Relaxed point defects in BaIrZn2 (Cmcm)

Each is one defect in a periodic cell, named by the atoms that it adds and removes. Nearby atoms may have rearranged, and its site needn't be the most stable one. Unless it was free, the lattice is the bulk crystal's, which may come from another functional.

One Ba vacancy (Ba11Ir12Zn24), relaxed in r2SCAN:
47
Lattice="-6.3652 -5.7867 7.5049 6.3652 -5.7867 7.5049 -25.4607 0 15.0097" pbc="T T T"
Zn -2.144 -2.268 3.213
Ir -2.134 -3.196 5.583
Ba -8.458 -0.584 5.63
Zn -4.211 -3.478 7.017
Zn -10.673 -2.141 7.931
Zn -6.365 -2.618 8.124
Ba -2.257 -5.133 9.381
Ir -12.73 -2.614 9.381
Ir -8.608 -2.465 9.381
Zn -4.221 -8.054 10.718
Zn 0 -7.962 10.761
Zn -14.787 -2.141 10.831
Zn -8.519 -3.478 11.745
Zn -12.73 -3.447 11.808
Ba -6.365 -6.22 12.643
Ir -4.232 -8.983 13.088
Ir 0 -8.949 13.131
Ba -10.637 -6.37 13.135
Ba -21.189 -0.584 13.132
Ir -14.864 -3.196 13.179
Zn -2.154 -9.265 14.522
Zn -6.365 -9.234 14.459
Zn -16.996 -3.599 14.528
Zn -8.422 -7.928 15.436
Zn -23.317 -2.268 15.549
Ba -4.109 -10.92 16.886
Ir -10.487 -8.252 16.886
Ba -19.096 -5.25 16.886
Ba -14.839 -5.244 16.886
Ir -25.461 -2.651 16.886
Ir -21.181 -2.549 16.886
Zn -12.73 -8.405 18.143
Zn -17.038 -7.928 18.336
Zn -25.461 -3.604 19.248
Zn -21.195 -3.599 19.244
Zn -10.576 -9.265 19.25
Ir -12.73 -8.949 20.641
Ba -23.367 -6.37 20.636
Ir -16.962 -8.983 20.684
Ba -19.096 -6.22 21.128
Zn -19.096 -9.391 22.029
Zn -14.829 -9.385 22.033
Zn -25.461 -7.962 23.011
Zn -21.239 -8.054 23.054
Ba -16.987 -11.03 24.391
Ir -23.375 -8.335 24.391
Zn -23.362 -9.385 26.749
